Relaxed structures from a DFT study of these cases:
- the O-O pair (O off-centre on a vacant Ir site) in Ir (Fm-3m); 108-site supercell
- O off-centre on a vacant Ir site in Ir (Fm-3m); 108-site supercell

They can include metastable forms, forms that only their symmetry keeps from distorting, and reference structures, such as a clean host or a free molecule. Many lattices were held, and may come from another functional. Learned potentials proposed many of the starting structures, and made any amorphous part.

A supercell with O in place of Ir and O in place of Ir (106 Ir and 2 O atoms), relaxed in r2SCAN:
108
Lattice="0 -11.5579 0 -11.5579 0 0 0 0 -11.5579" pbc="T T T"
Ir -9.619 -9.62 -11.55
Ir -5.776 -9.632 -11.555
Ir -1.986 -9.568 -11.555
Ir -9.627 -5.787 -11.555
Ir -11.546 -7.698 -11.547
Ir -3.838 -0.004 -11.533
O -0.815 -10.438 -10.319
Ir -11.51 -1.969 -9.717
Ir -5.76 -11.556 -9.631
Ir -9.61 -11.546 -9.626
Ir -7.722 -9.626 -9.63
Ir -3.837 -9.642 -9.606
Ir -9.657 -7.734 -9.633
Ir -5.775 -7.71 -9.629
Ir -1.927 -7.709 -9.61
Ir -7.69 -5.797 -9.633
Ir -3.858 -5.781 -9.633
Ir -0.002 -5.804 -9.63
Ir -9.625 -3.86 -9.633
Ir -5.788 -3.864 -9.635
Ir -1.941 -3.848 -9.642
Ir -7.703 -1.926 -9.633
Ir -3.868 -1.922 -9.643
O -1.239 -0.656 -8.937
Ir -3.869 -11.544 -7.712
Ir -11.498 -11.446 -7.651
Ir -9.651 -9.626 -7.734
Ir -5.783 -9.628 -7.7
Ir -1.945 -9.597 -7.687
Ir -7.714 -7.703 -7.703
Ir -3.863 -7.697 -7.7
Ir 0 -7.73 -7.734
Ir -9.633 -5.78 -7.714
Ir -5.785 -5.771 -7.697
Ir -1.929 -5.778 -7.705
Ir -11.555 -3.856 -7.701
Ir -7.708 -3.856 -7.707
Ir -3.865 -3.861 -7.704
Ir -2.03 -1.966 -7.661
Ir -9.626 -1.93 -7.701
Ir -5.779 -1.931 -7.702
Ir -7.702 -0.001 -7.702
Ir -1.94 -11.547 -5.786
Ir -11.554 -9.621 -5.79
Ir -7.714 -9.63 -5.782
Ir -3.854 -9.628 -5.777
Ir -9.631 -7.699 -5.78
Ir -5.784 -7.701 -5.777
Ir -1.924 -7.704 -5.779
Ir -7.71 -5.783 -5.783
Ir -3.852 -5.78 -5.768
Ir -0.005 -5.786 -5.792
Ir -9.63 -3.857 -5.776
Ir -5.784 -3.854 -5.777
Ir -1.93 -3.849 -5.777
Ir -11.553 -1.924 -5.778
Ir -7.71 -1.922 -5.776
Ir -3.859 -1.925 -5.768
Ir -9.623 -0.002 -5.771
Ir -5.775 -0.002 -5.777
Ir -0.001 -11.555 -3.85
Ir -9.624 -9.632 -3.85
Ir -5.794 -9.628 -3.863
Ir -11.555 -7.703 -3.854
Ir -7.703 -7.701 -3.852
Ir -3.859 -7.7 -3.85
Ir -9.629 -5.777 -3.855
Ir -5.781 -5.778 -3.852
Ir -7.706 -3.852 -3.852
Ir -0.005 -3.867 -3.874
Ir -9.629 -1.926 -3.858
Ir -5.779 -1.933 -3.856
Ir -3.857 -11.553 -3.843
Ir -1.925 -9.628 -3.848
Ir -1.926 -5.787 -3.848
Ir -3.853 -3.859 -3.85
Ir -1.923 -1.924 -3.847
Ir -7.676 -0.005 -3.846
Ir -9.628 -11.555 -1.932
Ir -5.766 -11.555 -1.92
Ir -11.544 -9.619 -1.914
Ir -7.703 -9.634 -1.928
Ir -3.849 -9.632 -1.92
Ir -9.631 -7.701 -1.927
Ir -5.779 -7.707 -1.929
Ir -1.923 -7.717 -1.915
Ir -7.704 -5.779 -1.924
Ir -3.853 -5.778 -1.932
Ir 0 -5.78 -1.924
Ir -9.63 -3.856 -1.937
Ir -5.781 -3.851 -1.924
Ir -1.918 -3.853 -1.932
Ir -11.557 -1.924 -1.926
Ir -7.703 -1.931 -1.929
Ir -3.854 -1.929 -1.926
Ir -1.936 -0.006 -1.918
Ir -7.707 -7.703 -0.001
Ir -3.856 -7.705 0.001
Ir -5.781 -5.783 -0.01
Ir -1.929 -5.783 -0.003
Ir -11.556 -3.863 -0.005
Ir -7.705 -3.856 -0.006
Ir -3.855 -3.852 -0.004
Ir -9.621 -1.926 -0.008
Ir -5.771 -1.926 -0.001
Ir -1.943 -1.93 -0.017
Ir -11.478 -0.034 -0.029
Ir -7.698 -0.003 -0.006

A supercell with O in place of Ir and O in place of Ir (106 Ir and 2 O atoms), relaxed in r2SCAN:
108
Lattice="0 -11.5579 0 -11.5579 0 0 0 0 -11.5579" pbc="T T T"
Ir -9.636 -9.608 -11.554
Ir -11.553 -3.856 -11.556
Ir -3.85 -3.85 -11.554
Ir -9.631 -1.926 -11.554
Ir -5.781 -1.934 -11.551
Ir -1.921 -1.934 -11.553
Ir -5.776 -9.617 -11.546
Ir -3.849 -7.693 -11.544
Ir -3.91 -0.047 -11.449
O -0.925 -10.251 -10.556
Ir -9.631 -11.544 -9.623
Ir -7.731 -9.628 -9.625
Ir -3.861 -9.6 -9.597
Ir -9.666 -7.74 -9.635
Ir -5.787 -7.698 -9.626
Ir -1.937 -7.715 -9.633
Ir -7.723 -5.786 -9.627
Ir -3.847 -5.786 -9.632
Ir 0 -5.81 -9.631
Ir -9.629 -3.854 -9.632
Ir -5.793 -3.869 -9.631
Ir -1.924 -3.856 -9.627
Ir -11.544 -1.918 -9.617
Ir -7.713 -1.932 -9.636
Ir -3.841 -1.927 -9.622
Ir -5.794 0 -9.619
Ir -1.958 -11.549 -9.544
Ir -11.549 -11.544 -7.705
Ir -9.665 -9.638 -7.739
Ir -5.789 -9.634 -7.696
Ir -1.922 -9.608 -7.709
Ir -7.716 -7.705 -7.702
Ir -3.86 -7.701 -7.697
Ir -0.004 -7.74 -7.739
Ir -9.636 -5.786 -7.71
Ir -5.779 -5.772 -7.701
Ir -1.927 -5.795 -7.719
Ir -7.704 -3.854 -7.702
Ir -3.858 -3.851 -7.703
Ir 0 -3.854 -7.703
Ir -9.627 -1.923 -7.7
Ir -5.783 -1.934 -7.697
Ir -1.923 -1.926 -7.705
Ir -7.707 -0.005 -7.705
Ir -3.857 -0.001 -7.698
Ir -1.927 -11.556 -5.781
Ir -11.551 -9.628 -5.805
Ir -7.723 -9.637 -5.797
Ir -3.851 -9.632 -5.778
Ir -9.628 -7.705 -5.789
Ir -5.79 -7.702 -5.779
Ir -1.927 -7.697 -5.781
Ir -11.553 -5.786 -5.796
Ir -7.71 -5.779 -5.784
Ir -3.859 -5.773 -5.775
Ir -9.628 -3.854 -5.778
Ir -5.778 -3.85 -5.778
Ir -1.93 -3.885 -5.788
Ir -7.703 -1.922 -5.777
Ir -3.844 -1.928 -5.77
Ir -0.004 -1.932 -5.787
Ir -9.631 -0.005 -5.781
Ir -5.776 -0.001 -5.774
Ir -9.623 -9.634 -3.863
Ir -5.79 -9.636 -3.863
Ir -11.553 -7.698 -3.861
Ir -7.705 -7.702 -3.863
Ir -3.857 -7.69 -3.866
Ir -9.627 -5.772 -3.852
Ir -5.78 -5.771 -3.854
Ir -7.704 -3.85 -3.851
Ir 0.001 -3.869 -3.867
Ir -3.848 -3.846 -3.854
Ir -9.624 -1.934 -3.857
Ir -5.779 -1.923 -3.853
Ir -1.919 -1.934 -3.855
Ir -11.546 0 -3.868
Ir -1.914 -9.617 -3.85
Ir -1.929 -5.779 -3.849
Ir -7.7 -0.001 -3.849
Ir -3.851 -0.001 -3.848
Ir -3.905 -9.511 -1.978
Ir -1.817 -0.047 -1.983
Ir -11.523 -9.6 -1.935
Ir -7.704 -9.632 -1.925
Ir -9.623 -7.701 -1.934
Ir -5.792 -7.69 -1.93
Ir -1.913 -7.693 -1.922
Ir -7.701 -5.773 -1.932
Ir -3.853 -5.776 -1.927
Ir 0 -5.786 -1.921
Ir -9.629 -3.851 -1.932
Ir -1.922 -3.85 -1.924
Ir -5.78 -3.846 -1.921
Ir -11.548 -1.927 -1.915
Ir -7.696 -1.928 -1.918
Ir -3.853 -1.927 -1.927
Ir -9.624 -0.001 -1.93
Ir -5.775 -0.001 -1.924
O -2.626 -10.322 -0.7
Ir -7.707 -11.556 0
Ir -11.471 -11.549 -0.031
Ir -7.707 -7.697 0
Ir -0.001 -7.715 -0.01
Ir -9.645 -5.795 0
Ir -5.775 -5.779 -0.002
Ir -1.927 -5.802 -0.001
Ir -7.714 -3.885 -0.003

A supercell with O in place of Ir and O in place of Ir (106 Ir and 2 O atoms), relaxed in r2SCAN:
108
Lattice="0 -11.5579 0 -11.5579 0 0 0 0 -11.5579" pbc="T T T"
Ir -9.616 -9.615 -11.555
Ir -3.853 -3.842 -11.556
Ir -5.771 -1.92 -11.551
Ir -1.926 -1.923 -11.556
Ir -3.858 -11.538 -11.538
Ir -5.757 -9.627 -11.531
O -0.717 -10.287 -10.287
Ir -1.866 -7.648 -9.728
Ir -9.616 -11.555 -9.615
Ir -5.757 -11.531 -9.627
Ir -7.705 -9.632 -9.632
Ir -9.653 -7.732 -9.636
Ir -5.795 -7.708 -9.648
Ir -11.55 -5.792 -9.632
Ir -7.72 -5.787 -9.635
Ir -3.871 -5.78 -9.644
Ir -5.803 -3.869 -9.634
Ir -1.926 -3.853 -9.632
Ir -9.608 -3.836 -9.629
Ir -11.54 -1.925 -9.619
Ir -7.691 -1.918 -9.628
Ir -3.861 -1.913 -9.631
Ir -1.987 -0.057 -9.535
O -3.136 -8.976 -8.976
Ir -9.653 -9.636 -7.732
Ir -5.795 -9.648 -7.708
Ir -11.552 -7.725 -7.725
Ir -7.713 -7.706 -7.706
Ir -3.954 -7.675 -7.675
Ir -9.64 -5.785 -7.712
Ir -5.788 -5.773 -7.704
Ir -1.927 -5.783 -7.707
Ir -7.702 -3.86 -7.696
Ir -3.86 -3.856 -7.706
Ir 0.001 -3.863 -7.707
Ir -9.631 -1.93 -7.696
Ir -5.782 -1.932 -7.701
Ir -1.926 -1.94 -7.694
Ir -11.535 -0.005 -7.686
Ir -7.705 -0.003 -7.702
Ir -3.876 -0.019 -7.7
Ir -1.866 -9.728 -7.648
Ir -11.55 -9.632 -5.792
Ir -7.72 -9.635 -5.787
Ir -3.871 -9.644 -5.78
Ir -9.64 -7.712 -5.785
Ir -5.788 -7.704 -5.773
Ir -1.927 -7.707 -5.783
Ir -7.713 -5.782 -5.782
Ir -3.848 -5.78 -5.78
Ir -0.004 -5.789 -5.789
Ir -9.63 -3.858 -5.777
Ir -5.78 -3.853 -5.77
Ir -1.936 -3.857 -5.779
Ir -11.556 -1.937 -5.774
Ir -7.705 -1.925 -5.78
Ir -3.855 -1.932 -5.768
Ir -9.628 -0.004 -5.773
Ir -5.78 -0.009 -5.775
Ir -1.927 -0.011 -5.765
Ir -5.803 -9.634 -3.869
Ir -1.926 -9.632 -3.853
Ir -7.702 -7.696 -3.86
Ir -3.86 -7.706 -3.856
Ir 0.001 -7.707 -3.863
Ir -9.63 -5.777 -3.858
Ir -5.78 -5.77 -3.853
Ir -1.936 -5.779 -3.857
Ir -7.705 -3.853 -3.853
Ir -0.004 -3.868 -3.868
Ir -9.63 -1.935 -3.852
Ir -3.853 -11.556 -3.842
Ir -9.608 -9.629 -3.836
Ir -3.849 -3.837 -3.837
Ir -5.78 -1.929 -3.847
Ir -1.917 -1.926 -3.848
Ir -11.55 0.001 -3.849
Ir -7.708 -0.009 -3.845
Ir -5.771 -11.551 -1.92
Ir -1.926 -11.556 -1.923
Ir -11.54 -9.619 -1.925
Ir -7.691 -9.628 -1.918
Ir -3.861 -9.631 -1.913
Ir -9.631 -7.696 -1.93
Ir -5.782 -7.701 -1.932
Ir -1.926 -7.694 -1.94
Ir -11.556 -5.774 -1.937
Ir -7.705 -5.78 -1.925
Ir -3.855 -5.768 -1.932
Ir -9.63 -3.852 -1.935
Ir -5.78 -3.847 -1.929
Ir -1.917 -3.848 -1.926
Ir -7.697 -1.923 -1.923
Ir -3.849 -1.916 -1.916
Ir -0.004 -1.925 -1.925
Ir -9.623 -0.001 -1.933
Ir -1.987 -9.535 -0.057
Ir -11.535 -7.686 -0.005
Ir -7.705 -7.702 -0.003
Ir -3.876 -7.7 -0.019
Ir -9.628 -5.773 -0.004
Ir -5.78 -5.775 -0.009
Ir -1.927 -5.765 -0.011
Ir -11.55 -3.849 0.001
Ir -7.708 -3.845 -0.009
Ir -9.623 -1.933 -0.001
Ir -11.457 -0.031 -0.031
Ir -7.698 0.001 0.001

A supercell with O in place of Ir and O in place of Ir (106 Ir and 2 O atoms), relaxed in r2SCAN:
108
Lattice="0 -11.5579 0 -11.5579 0 0 0 0 -11.5579" pbc="T T T"
Ir -9.612 -9.613 -11.556
Ir -11.54 -7.685 -11.556
Ir -3.852 -3.843 -11.552
Ir -5.769 -1.926 -11.552
Ir -3.877 -7.703 -11.54
Ir -9.629 -1.951 -11.54
O -0.649 -10.281 -10.283
Ir -9.611 -11.55 -9.615
Ir -5.779 -11.551 -9.632
Ir -7.725 -9.63 -9.626
Ir -3.845 -9.624 -9.621
Ir -9.651 -7.725 -9.625
Ir -5.795 -7.703 -9.621
Ir -1.919 -7.685 -9.615
Ir -11.557 -5.799 -9.626
Ir -7.718 -5.792 -9.631
Ir -3.857 -5.773 -9.635
Ir -9.629 -3.869 -9.621
Ir -5.799 -3.872 -9.631
Ir -1.92 -3.853 -9.632
Ir -11.551 -1.919 -9.621
Ir -7.699 -1.931 -9.635
Ir -3.855 -1.928 -9.634
Ir -1.966 -0.04 -9.537
Ir -9.667 -9.623 -7.759
Ir -11.549 -7.741 -7.759
Ir -5.784 -9.631 -7.702
Ir -1.938 -9.617 -7.696
Ir -7.738 -7.708 -7.68
Ir -3.861 -7.7 -7.706
Ir -9.635 -5.812 -7.68
Ir -5.789 -5.778 -7.701
Ir -1.932 -5.776 -7.709
Ir -7.704 -3.863 -7.701
Ir -3.864 -3.854 -7.707
Ir 0.001 -3.858 -7.702
Ir -9.626 -1.935 -7.706
Ir -5.781 -1.938 -7.707
Ir -1.935 -1.938 -7.698
Ir -11.544 -0.012 -7.696
Ir -7.702 -0.005 -7.709
Ir -3.864 -0.009 -7.698
Ir -0.039 -9.671 -5.893
Ir -9.62 -11.552 -5.792
Ir -7.703 -9.631 -5.807
Ir -3.859 -9.631 -5.777
Ir -5.804 -7.699 -5.779
Ir -1.921 -7.693 -5.792
Ir -7.737 -5.81 -5.778
Ir -3.854 -5.773 -5.778
Ir 0.001 -5.777 -5.807
Ir -9.626 -3.878 -5.779
Ir -5.793 -3.866 -5.772
Ir -1.934 -3.849 -5.778
Ir -7.699 -1.927 -5.778
Ir -3.872 -1.946 -5.771
Ir 0.001 -1.933 -5.777
Ir -5.776 -0.008 -5.778
Ir -1.928 -0.002 -5.778
O -10.283 -8.357 -5.136
Ir -3.846 -11.553 -3.85
Ir -5.797 -9.636 -3.87
Ir -1.928 -9.631 -3.852
Ir -7.686 -7.687 -3.859
Ir -3.861 -7.705 -3.859
Ir -9.614 -5.76 -3.859
Ir -5.78 -5.776 -3.85
Ir -7.703 -3.853 -3.85
Ir -0.005 -3.871 -3.87
Ir -9.631 -1.935 -3.859
Ir -1.921 -1.92 -3.85
Ir 0.001 -0.001 -3.852
Ir -9.529 -9.667 -3.821
Ir -0.036 -7.603 -3.821
Ir -1.94 -5.772 -3.849
Ir -3.848 -3.851 -3.846
Ir -5.778 -1.922 -3.846
Ir -7.698 -0.014 -3.849
Ir -5.765 -11.553 -1.924
Ir -11.546 -9.62 -1.917
Ir -7.696 -9.63 -1.92
Ir -3.847 -9.625 -1.928
Ir -9.616 -7.689 -1.935
Ir -5.777 -7.704 -1.931
Ir -1.926 -7.697 -1.935
Ir -11.556 -5.77 -1.92
Ir -7.7 -5.773 -1.92
Ir -3.856 -5.772 -1.92
Ir -9.63 -3.85 -1.931
Ir -5.777 -3.85 -1.929
Ir -1.922 -3.839 -1.924
Ir -11.552 -1.921 -1.928
Ir -7.698 -1.929 -1.92
Ir -3.85 -1.924 -1.926
Ir -9.623 0 -1.935
Ir -1.926 0.001 -1.929
Ir -3.853 -11.556 0
Ir -5.78 -9.635 0
Ir -1.959 -9.524 -0.037
Ir -7.699 -7.702 0.001
Ir -9.629 -5.773 0.001
Ir -5.771 -5.773 -0.003
Ir -1.934 -5.776 0
Ir -0.003 -3.853 0
Ir -7.7 -3.845 -0.003
Ir -1.924 -1.926 0
Ir -11.45 -0.032 -0.037
Ir -7.703 -0.008 0

A supercell with O in place of Ir and O in place of Ir (106 Ir and 2 O atoms), relaxed in r2SCAN:
108
Lattice="0 -11.5579 0 -11.5579 0 0 0 0 -11.5579" pbc="T T T"
Ir -3.846 -7.702 -11.552
Ir 0 -3.85 -11.556
Ir -5.77 -1.929 -11.556
Ir -1.913 -9.564 -11.55
Ir -9.62 -1.91 -11.531
O -0.518 -10.297 -10.228
Ir -7.71 -9.605 -9.715
Ir -7.71 -1.943 -9.651
Ir -3.844 -9.622 -9.621
Ir -9.663 -7.726 -9.648
Ir -5.784 -7.707 -9.633
Ir -1.921 -7.688 -9.613
Ir -7.714 -5.786 -9.636
Ir -3.847 -5.755 -9.629
Ir 0 -5.795 -9.628
Ir -5.785 -3.876 -9.634
Ir -9.631 -3.836 -9.635
Ir -1.917 -3.846 -9.627
Ir -11.527 -1.905 -9.615
Ir -3.847 -1.925 -9.631
Ir -5.788 -0.009 -9.642
Ir -1.922 -0.026 -9.548
O -9.114 -10.892 -9.036
Ir -9.743 -9.587 -7.675
Ir -5.78 -9.627 -7.701
Ir -1.93 -9.614 -7.685
Ir -7.706 -7.701 -7.705
Ir -3.861 -7.703 -7.708
Ir -0.011 -7.722 -7.732
Ir -9.631 -5.782 -7.707
Ir -5.784 -5.782 -7.704
Ir -1.932 -5.784 -7.7
Ir -7.702 -3.853 -7.704
Ir -3.866 -3.854 -7.697
Ir -0.003 -3.859 -7.699
Ir -9.647 -1.95 -7.705
Ir -5.786 -1.929 -7.711
Ir -1.928 -1.936 -7.699
Ir -7.719 -0.067 -7.713
Ir -3.857 -0.003 -7.705
Ir -0.025 -0.036 -7.636
Ir -1.937 -11.556 -5.77
Ir -7.711 -9.631 -5.78
Ir -3.862 -9.638 -5.781
Ir -0.007 -9.625 -5.788
Ir -9.635 -7.704 -5.782
Ir -5.78 -7.703 -5.774
Ir -1.935 -7.702 -5.775
Ir -7.714 -5.788 -5.782
Ir -3.851 -5.778 -5.778
Ir -0.004 -5.789 -5.785
Ir -9.629 -3.858 -5.777
Ir -5.781 -3.854 -5.779
Ir -1.935 -3.854 -5.779
Ir -7.706 -1.923 -5.777
Ir -3.856 -1.926 -5.767
Ir -0.005 -1.939 -5.764
Ir -9.641 -0.015 -5.786
Ir -5.787 -0.003 -5.796
Ir -9.63 -9.633 -3.856
Ir -5.79 -9.639 -3.874
Ir -1.928 -9.627 -3.855
Ir -7.703 -7.7 -3.864
Ir -3.859 -7.706 -3.852
Ir 0 -7.696 -3.854
Ir -5.778 -5.777 -3.854
Ir -7.698 -3.852 -3.861
Ir -3.854 -3.854 -3.852
Ir -0.006 -3.876 -3.868
Ir -9.631 -1.936 -3.851
Ir -5.773 -1.925 -3.854
Ir -7.704 -0.005 -3.85
Ir -3.841 -11.551 -3.831
Ir -9.626 -5.756 -3.837
Ir -1.933 -5.78 -3.845
Ir -1.928 -1.931 -3.841
Ir -0.002 0.001 -3.849
Ir -5.77 -11.551 -1.924
Ir -11.548 -9.617 -1.919
Ir -7.695 -9.634 -1.936
Ir -3.844 -9.628 -1.91
Ir -9.626 -7.693 -1.941
Ir -5.775 -7.705 -1.938
Ir -1.925 -7.709 -1.928
Ir -7.697 -5.778 -1.927
Ir -3.851 -5.778 -1.926
Ir -0.003 -5.773 -1.928
Ir -5.781 -3.853 -1.927
Ir -9.628 -3.843 -1.921
Ir -1.917 -3.844 -1.924
Ir -11.555 -1.927 -1.923
Ir -7.696 -1.93 -1.931
Ir -3.852 -1.928 -1.931
Ir -9.625 -0.006 -1.917
Ir -1.92 -0.001 -1.925
Ir -9.607 -9.595 -0.069
Ir -5.775 -9.629 0
Ir -11.542 -7.681 0
Ir -7.703 -7.695 -0.006
Ir -9.629 -5.773 -0.006
Ir -5.765 -5.778 -0.008
Ir -1.93 -5.779 -0.002
Ir -7.699 -3.848 -0.005
Ir -3.848 -3.849 -0.002
Ir -1.925 -1.931 -0.001
Ir -11.446 -0.045 -0.03
Ir -7.701 -0.018 -0.02
Ir -3.852 -0.004 -0.004
